Relaxed surfaces of Mn5Co6Si (Immm)

Miller indices refer to the conventional cell with roughly a = 4.0 Å, b = 5.7 Å, c = 12.1 Å. A slab's termination, or an adsorbate's site, needn't be the most stable one. Unless it was free, the lattice is the bulk crystal's, which may come from another functional.

A (001) slab (12 Co, 10 Mn and 2 Si atoms, net moment 47.8 μB), relaxed in r2SCAN with the first 8 atoms held:
24
Lattice="3.9895 0 0 0 5.6575 0 0 0 24.2806" pbc="T T F"
Si 1.995 0 11.15
Co 0 1.387 11.15
Mn 1.995 2.829 11.15
Co 0 4.271 11.15
Mn 0 0 13.143
Co 1.995 1.399 13.13
Mn 0 2.829 13.143
Co 1.995 4.259 13.13
Co 0 1.415 7.076
Co 0 4.242 7.076
Mn 1.995 0 7.177
Mn 1.995 2.829 7.201
Mn 0 0 9.136
Mn 0 2.829 9.133
Co 1.995 1.395 9.183
Co 1.995 4.262 9.183
Mn 1.995 2.829 15.149
Mn 1.995 0 15.207
Co 0 1.411 15.156
Co 0 4.246 15.156
Si 0 2.829 16.984
Mn 0 0 17.196
Co 1.995 1.523 17.207
Co 1.995 4.134 17.207

A (123) slab (36 Co, 30 Mn and 6 Si atoms, net moment 145 μB), relaxed in r2SCAN:
72
Lattice="6.9186 0 0 0.0127 9.7812 0 0 0 24.3092" pbc="T T F"
Co 2.294 0.82 7.047
Co 6.91 2.537 7.084
Co 4.715 4.081 7.084
Co 2.201 5.702 7.083
Co 4.647 8.924 7.122
Mn 4.615 1.619 7.166
Mn 2.321 3.288 7.163
Mn 4.604 6.482 7.161
Co 6.896 7.265 7.151
Mn 2.304 8.149 7.164
Mn 6.913 9.774 7.177
Si 6.908 4.902 7.361
Mn 1.15 1.626 9.109
Mn 5.759 3.251 9.149
Mn 3.461 4.888 9.12
Co 3.493 7.34 9.146
Co 1.133 8.951 9.149
Mn 3.464 9.774 9.117
Co 5.749 0.789 9.166
Co 3.468 2.433 9.166
Co 1.153 4.074 9.174
Co 5.764 5.731 9.178
Mn 1.162 6.523 9.156
Si 5.772 8.147 9.167
Co 2.327 0.814 11.139
Co 6.898 2.429 11.149
Co 6.91 7.338 11.141
Co 4.631 8.974 11.122
Si 4.611 1.625 11.154
Mn 2.318 3.245 11.168
Co 4.6 4.056 11.169
Mn 6.918 4.883 11.178
Co 2.32 5.682 11.179
Mn 4.605 6.514 11.175
Mn 2.317 8.14 11.158
Mn 6.926 9.776 11.152
Co 5.753 0.817 13.13
Mn 1.156 1.615 13.131
Co 3.473 2.443 13.14
Mn 5.755 3.253 13.141
Mn 3.481 9.766 13.134
Co 1.175 4.069 13.16
Si 3.463 4.874 13.155
Co 5.746 5.685 13.17
Mn 1.16 6.503 13.157
Co 3.455 7.305 13.187
Mn 5.768 8.14 13.151
Co 1.175 8.942 13.168
Co 2.309 0.767 15.131
Co 6.92 2.424 15.135
Co 4.605 4.066 15.143
Co 2.324 5.709 15.144
Si 2.314 8.133 15.142
Mn 4.612 1.611 15.189
Mn 2.314 3.247 15.16
Mn 6.923 4.872 15.2
Mn 4.622 6.506 15.193
Co 0.034 7.328 15.16
Co 4.593 8.939 15.163
Mn 6.924 9.757 15.153
Si 1.165 1.596 16.948
Mn 3.469 0.017 17.149
Mn 5.752 3.211 17.146
Mn 3.459 4.879 17.143
Mn 1.173 6.506 17.132
Mn 5.782 8.131 17.146
Co 5.872 0.796 17.227
Co 3.358 2.418 17.225
Co 1.163 3.962 17.226
Co 3.438 7.356 17.187
Co 1.19 9.015 17.158
Co 5.779 5.679 17.262

A (100) slab (36 Co, 30 Mn and 6 Si atoms, net moment 145 μB), relaxed in r2SCAN:
72
Lattice="5.6575 0 0 0 11.9809 0 0 0 24.2538" pbc="T T F"
Co 1.491 1.915 7.07
Co 4.166 1.915 7.07
Mn 0 3.925 7.125
Mn 2.829 4.003 7.128
Co 1.353 5.99 7.098
Co 4.305 5.99 7.098
Mn 2.829 7.978 7.128
Mn 0 8.056 7.125
Co 1.491 10.066 7.07
Co 4.166 10.066 7.07
Mn 0 0 7.177
Si 2.829 0 7.356
Mn 0 1.993 9.104
Mn 2.829 2.009 9.13
Co 1.398 4.011 9.114
Co 4.26 4.011 9.114
Si 0 5.99 9.134
Mn 2.829 5.99 9.089
Co 1.398 7.969 9.114
Co 4.26 7.969 9.114
Mn 0 9.988 9.104
Mn 2.829 9.972 9.13
Co 1.43 0 9.187
Co 4.228 0 9.187
Co 1.428 1.978 11.138
Co 4.23 1.978 11.138
Mn 0 3.991 11.122
Mn 2.829 3.997 11.123
Co 1.388 5.99 11.102
Co 4.27 5.99 11.102
Mn 0 7.99 11.122
Mn 2.829 7.984 11.123
Co 1.428 10.003 11.138
Co 4.23 10.003 11.138
Mn 0 0 11.166
Si 2.829 0 11.17
Mn 0 1.994 13.131
Mn 2.829 1.999 13.132
Co 1.401 4.012 13.116
Co 4.256 4.012 13.116
Si 0 5.99 13.084
Mn 2.829 5.99 13.087
Co 1.401 7.969 13.116
Co 4.256 7.969 13.116
Mn 0 9.987 13.131
Mn 2.829 9.982 13.132
Co 1.441 0 13.152
Co 4.216 0 13.152
Si 2.829 0 15.12
Co 1.431 1.979 15.14
Co 4.226 1.979 15.14
Mn 0 3.981 15.124
Co 1.399 5.99 15.066
Co 4.259 5.99 15.066
Mn 0 8 15.124
Co 1.431 10.002 15.14
Co 4.226 10.002 15.14
Mn 0 0 15.165
Mn 2.829 3.998 15.15
Mn 2.829 7.983 15.15
Si 0 5.99 16.898
Mn 0 1.988 17.126
Mn 2.829 2.066 17.129
Mn 2.829 5.99 17.076
Mn 2.829 9.915 17.129
Mn 0 9.993 17.126
Co 1.476 0 17.156
Co 4.182 0 17.156
Co 1.338 4.076 17.183
Co 4.32 4.076 17.183
Co 1.338 7.905 17.183
Co 4.32 7.905 17.183

A (101) slab (36 Co, 30 Mn and 6 Si atoms, net moment 146.9 μB), relaxed in r2SCAN:
72
Lattice="5.6575 0 0 0 12.6277 0 0 0 25.6355" pbc="T T F"
Mn 0 12.48 7.124
Si 2.829 12.591 7.366
Co 1.455 1.798 7.668
Co 4.203 1.798 7.668
Co 1.413 7.814 7.774
Co 4.245 7.814 7.774
Mn 0 3.777 8.33
Mn 2.829 3.805 8.339
Mn 0 9.972 8.338
Mn 2.829 10.015 8.262
Co 1.392 5.757 8.981
Co 4.265 5.757 8.981
Co 1.43 11.925 9.029
Co 4.228 11.925 9.029
Mn 0 1.25 9.598
Mn 2.829 1.268 9.639
Mn 0 7.602 9.727
Mn 2.829 7.592 9.703
Co 1.396 3.178 10.253
Co 4.262 3.178 10.253
Co 1.441 9.495 10.286
Co 4.216 9.495 10.286
Mn 2.829 5.042 10.918
Mn 0 11.359 10.928
Si 2.829 11.373 10.939
Si 0 5.027 10.971
Co 1.427 0.61 11.543
Co 4.231 0.61 11.543
Co 1.403 6.916 11.574
Co 4.254 6.916 11.574
Mn 0 2.518 12.169
Mn 2.829 2.524 12.176
Mn 0 8.858 12.182
Mn 2.829 8.85 12.181
Co 1.388 4.414 12.812
Co 4.27 4.414 12.812
Co 1.441 10.746 12.823
Co 4.216 10.746 12.823
Mn 0 0.009 13.46
Mn 2.829 0.014 13.466
Mn 0 6.31 13.455
Mn 2.829 6.302 13.454
Co 1.402 1.922 14.092
Co 4.255 1.922 14.092
Co 1.426 8.244 14.061
Co 4.232 8.244 14.061
Si 0 3.787 14.696
Mn 2.829 3.801 14.707
Mn 0 10.119 14.718
Si 2.829 10.133 14.665
Co 1.387 5.665 15.35
Co 4.27 5.665 15.35
Co 1.433 11.982 15.382
Co 4.224 11.982 15.382
Mn 0 7.568 15.933
Mn 2.829 7.558 15.909
Mn 0 1.264 15.996
Mn 2.829 1.282 16.038
Co 1.399 3.235 16.607
Co 4.258 3.235 16.607
Co 1.437 9.403 16.655
Co 4.221 9.403 16.655
Mn 2.829 5.189 17.298
Mn 0 11.355 17.297
Mn 2.829 11.383 17.305
Mn 0 5.145 17.373
Co 1.416 7.346 17.861
Co 4.242 7.346 17.861
Co 1.374 0.734 17.968
Co 4.283 0.734 17.968
Si 0 2.569 18.27
Mn 2.829 2.68 18.512
